Relaxed surfaces of WLa3Cl3O6 (P63/m)

Miller indices refer to the conventional cell with roughly a = 9.4 Å, c = 5.4 Å. A slab's termination, or an adsorbate's site, needn't be the most stable one. Unless it was free, the lattice is the bulk crystal's, which may come from another functional.

A (10-10) slab (12 Cl, 12 La, 24 O and 4 W atoms), relaxed in r2SCAN:
52
Lattice="5.4472 0 0 0 9.4458 0 0 0 31.2209" pbc="T T F"
Cl 1.362 2.398 7.558
La 4.085 3.432 8.477
O 0.074 5.256 8.861
O 2.65 5.256 8.861
Cl 1.362 8.114 8.963
Cl 4.085 0.643 9.248
La 4.085 7.077 10.01
W 1.362 4.761 10.145
O 0.12 3.242 10.414
O 2.604 3.242 10.414
La 1.362 1.029 10.71
O 0.128 5.679 11.339
O 2.595 5.679 11.339
O 2.852 8.51 11.726
O 5.319 8.51 11.726
La 4.085 3.659 12.343
O 2.848 1.46 12.614
O 5.323 1.46 12.614
W 4.085 0.005 12.873
La 1.362 7.065 13.024
Cl 1.362 4.026 13.659
Cl 4.085 6.095 14.045
O 2.848 8.936 14.265
O 5.322 8.936 14.265
La 1.362 1.308 14.873
Cl 4.085 2.649 15.217
Cl 1.362 6.797 16.004
La 4.085 8.137 16.348
O 0.125 0.509 16.956
O 2.599 0.509 16.956
Cl 1.362 3.351 17.176
Cl 4.085 5.42 17.562
La 4.085 2.381 18.197
W 1.362 9.441 18.348
O 0.124 7.986 18.607
O 2.599 7.986 18.607
La 1.362 5.786 18.878
O 0.128 0.936 19.495
O 2.596 0.936 19.495
O 2.852 3.767 19.882
O 5.319 3.767 19.882
La 4.085 8.417 20.511
O 2.844 6.204 20.807
O 5.327 6.204 20.807
W 4.085 4.684 21.076
La 1.362 2.369 21.211
Cl 1.362 8.803 21.973
Cl 4.085 1.332 22.258
O 2.797 4.19 22.359
O 5.373 4.19 22.359
La 1.362 6.013 22.744
Cl 4.085 7.048 23.663

A (11-20) slab (18 Cl, 18 La, 36 O and 6 W atoms), relaxed in r2SCAN:
78
Lattice="5.4472 0 0 0 16.3605 0 0 0 31.8003" pbc="T T F"
Cl 1.362 10.101 7.783
Cl 4.085 7.821 8.371
La 4.085 10.591 9.091
O 2.798 5.31 9.774
O 5.373 5.31 9.774
La 1.362 7.468 9.877
Cl 4.085 2.167 10.067
La 1.362 3.531 10.346
O 0.072 12.012 10.326
O 2.651 12.012 10.326
O 0.124 9.504 10.698
O 2.599 9.504 10.698
W 4.085 5.512 11.136
W 1.362 10.967 11.207
O 2.852 6.896 11.722
O 5.319 6.896 11.722
Cl 1.362 14.394 11.863
O 2.846 4.324 12.12
O 5.325 4.324 12.12
La 4.085 13.036 12.241
Cl 1.362 1.547 12.444
La 4.085 8.913 12.572
O 0.128 11.171 12.702
O 2.596 11.171 12.702
Cl 4.085 15.981 13.138
La 4.085 2.573 13.488
La 1.362 5.628 13.592
Cl 1.362 8.578 13.901
Cl 4.085 6.587 14.546
O 2.853 13.415 14.472
O 5.318 13.415 14.472
La 1.362 15.592 14.56
La 1.362 11.525 14.843
O 0.125 3.848 14.917
O 2.598 3.848 14.917
Cl 4.085 10.176 15.246
O 0.122 1.321 15.347
O 2.601 1.321 15.347
W 1.362 2.702 15.864
W 4.085 13.658 15.936
O 2.846 15.039 16.453
O 5.325 15.039 16.453
Cl 1.362 6.184 16.554
O 2.849 12.513 16.883
O 5.322 12.513 16.883
La 4.085 4.836 16.957
La 4.085 0.769 17.241
O 0.129 2.946 17.328
O 2.595 2.946 17.328
Cl 1.362 9.774 17.254
Cl 4.085 7.783 17.899
La 4.085 10.732 18.208
La 1.362 13.787 18.312
Cl 1.362 0.38 18.662
O 2.851 5.189 19.099
O 5.32 5.189 19.099
La 1.362 7.447 19.229
Cl 4.085 14.814 19.356
La 1.362 3.325 19.559
O 0.122 12.037 19.681
O 2.601 12.037 19.681
Cl 4.085 1.966 19.937
O 0.128 9.465 20.078
O 2.595 9.465 20.078
W 4.085 5.394 20.593
W 1.362 10.849 20.664
O 2.848 6.857 21.102
O 5.323 6.857 21.102
O 2.796 4.348 21.474
O 5.375 4.348 21.474
La 4.085 12.83 21.454
Cl 1.362 14.194 21.734
La 4.085 8.893 21.924
O 0.074 11.051 22.026
O 2.65 11.051 22.026
La 1.362 5.77 22.709
Cl 1.362 8.54 23.43
Cl 4.085 6.26 24.018

A (21-30) slab (24 Cl, 24 La, 48 O and 8 W atoms), relaxed in r2SCAN with the first 58 atoms held:
104
Lattice="5.4472 0 0 0 24.9912 0 0 0 30.9098" pbc="T T F"
Cl 4.085 2.07 12.058
La 4.085 11.018 12.056
La 4.085 17.431 12.251
La 1.362 7.56 12.475
La 1.362 13.974 12.67
Cl 1.362 22.921 12.668
O 0.125 19.605 12.814
O 2.599 19.605 12.814
La 4.085 21.533 12.783
W 4.085 5.355 13.394
Cl 1.362 16.837 13.51
O 0.125 9.443 13.657
O 2.599 9.443 13.657
O 0.125 12.009 13.71
O 2.599 12.009 13.71
Cl 4.085 14.767 13.814
Cl 1.362 1.299 14.004
O 2.848 4.057 14.108
O 5.323 4.057 14.108
O 2.848 6.623 14.161
O 5.323 6.623 14.161
Cl 4.085 24.22 14.308
W 1.362 10.71 14.424
La 1.362 19.523 15.035
O 2.848 21.452 15.004
O 5.323 21.452 15.004
La 4.085 2.092 15.148
Cl 4.085 18.136 15.15
La 4.085 8.506 15.342
La 1.362 23.626 15.567
La 1.362 5.048 15.762
Cl 1.362 13.995 15.76
O 0.125 10.68 15.905
O 2.599 10.68 15.905
La 4.085 12.608 15.874
W 4.085 21.421 16.485
Cl 1.362 7.912 16.601
O 0.125 0.518 16.749
O 2.599 0.518 16.749
O 0.125 3.083 16.802
O 2.599 3.083 16.802
Cl 4.085 5.841 16.906
Cl 1.362 17.365 17.096
O 2.848 20.123 17.2
O 5.323 20.123 17.2
O 2.848 22.688 17.253
O 5.323 22.688 17.253
Cl 4.085 15.294 17.4
W 1.362 1.785 17.516
La 1.362 10.598 18.127
O 2.848 12.526 18.096
O 5.323 12.526 18.096
Cl 4.085 9.211 18.242
La 4.085 18.158 18.24
La 4.085 24.572 18.434
La 1.362 14.7 18.659
Cl 1.362 5.07 18.851
La 1.362 21.114 18.854
Cl 1.362 19.483 7.784
Cl 4.085 17.115 7.959
Cl 4.085 11.242 8.573
O 2.797 14.369 8.872
O 5.374 14.369 8.872
La 1.362 12.52 9.105
La 4.085 19.727 9.174
La 1.362 16.495 9.366
W 4.085 14.322 10.245
O 0.125 18.347 10.534
O 2.598 18.347 10.534
O 0.072 20.887 10.652
O 2.651 20.887 10.652
Cl 1.362 10.152 10.792
O 2.844 12.968 11.003
O 5.327 12.968 11.003
O 2.852 15.575 11.068
O 5.319 15.575 11.068
Cl 4.085 8.182 11.169
W 1.362 19.696 11.316
O 2.809 5.377 11.979
O 5.362 5.377 11.979
La 1.362 3.582 12.216
La 4.085 3.558 18.693
O 0.085 1.763 18.931
O 2.638 1.763 18.931
W 4.085 12.436 19.594
Cl 1.362 23.949 19.741
O 0.128 16.557 19.842
O 2.595 16.557 19.842
O 0.12 19.164 19.906
O 2.603 19.164 19.906
Cl 4.085 21.98 20.118
O 2.796 11.244 20.258
O 5.375 11.244 20.258
O 2.849 13.784 20.376
O 5.322 13.784 20.376
W 1.362 17.809 20.665
La 4.085 15.636 21.544
La 1.362 12.405 21.736
La 4.085 19.611 21.805
O 0.074 17.763 22.038
O 2.65 17.763 22.038
Cl 1.362 20.889 22.337
Cl 1.362 15.016 22.95
Cl 4.085 12.649 23.126

A (12-30) slab (24 Cl, 24 La, 48 O and 8 W atoms), relaxed in r2SCAN with the first 66 atoms held:
104
Lattice="5.4472 0 0 0 24.9912 0 0 0 32.1084" pbc="T T F"
O 2.848 15.742 12.174
O 5.323 15.742 12.174
O 0.125 20.157 12.288
O 2.599 20.157 12.288
La 4.085 17.93 12.572
O 0.125 4.51 12.848
O 2.599 4.51 12.848
O 2.848 13.34 13.077
O 5.323 13.34 13.077
La 1.362 24.912 13.353
O 2.848 22.685 13.637
O 5.323 22.685 13.637
O 0.125 2.109 13.751
O 2.599 2.109 13.751
W 1.362 3.57 13.993
Cl 1.362 7.116 14.014
Cl 1.362 10.741 14.004
Cl 1.362 17.845 13.962
La 1.362 14.875 14.245
La 1.362 20.906 14.381
La 4.085 5.87 14.635
La 4.085 11.902 14.772
Cl 4.085 16.036 15.013
Cl 4.085 19.66 15.003
W 4.085 23.206 15.024
Cl 4.085 8.931 15.055
O 2.848 24.668 15.265
O 5.323 24.668 15.265
O 0.125 4.091 15.38
O 2.599 4.091 15.38
La 4.085 1.864 15.664
O 0.125 13.436 15.94
O 2.599 13.436 15.94
O 2.848 22.266 16.168
O 5.323 22.266 16.168
La 1.362 8.847 16.445
O 2.848 6.619 16.729
O 5.323 6.619 16.729
O 0.125 11.034 16.843
O 2.599 11.034 16.843
Cl 1.362 1.779 17.053
W 1.362 12.496 17.085
Cl 1.362 16.041 17.106
Cl 1.362 19.666 17.096
La 1.362 23.8 17.337
La 1.362 4.84 17.473
La 4.085 14.796 17.727
La 4.085 20.827 17.863
Cl 4.085 3.595 18.095
W 4.085 7.14 18.115
Cl 4.085 17.857 18.147
Cl 4.085 24.961 18.105
O 2.848 8.602 18.357
O 5.323 8.602 18.357
O 0.125 13.017 18.472
O 2.599 13.017 18.472
La 4.085 10.789 18.756
O 0.125 22.361 19.032
O 2.599 22.361 19.032
O 2.848 6.2 19.26
O 5.323 6.2 19.26
La 1.362 17.772 19.536
O 2.848 15.544 19.821
O 5.323 15.544 19.821
O 0.125 19.959 19.935
O 2.599 19.959 19.935
Cl 1.362 18.148 7.679
Cl 4.085 16.029 8.72
La 4.085 18.902 8.862
O 0.072 20.535 9.805
O 2.652 20.535 9.805
La 1.362 15.966 10.248
O 2.795 13.812 10.571
O 5.375 13.812 10.571
O 0.125 18.134 10.644
O 2.599 18.134 10.644
Cl 1.362 2.156 10.768
W 1.362 19.675 10.867
Cl 1.362 23.218 10.908
Cl 4.085 10.802 11.541
La 1.362 12.198 11.491
La 4.085 21.912 11.515
Cl 4.085 0.026 11.863
La 4.085 2.98 11.942
W 4.085 14.29 11.866
La 1.362 7.73 20.166
Cl 1.362 10.684 20.246
W 1.362 21.412 20.242
La 1.362 13.79 20.594
La 4.085 23.503 20.618
Cl 1.362 24.899 20.567
Cl 4.085 12.484 21.2
W 4.085 16.026 21.242
Cl 4.085 8.555 21.34
O 2.848 17.567 21.464
O 5.322 17.567 21.464
O 0.072 21.889 21.538
O 2.652 21.889 21.538
La 4.085 19.736 21.86
O 2.796 15.167 22.303
O 5.375 15.167 22.303
La 1.362 16.8 23.246
Cl 1.362 19.672 23.388
Cl 4.085 17.553 24.43
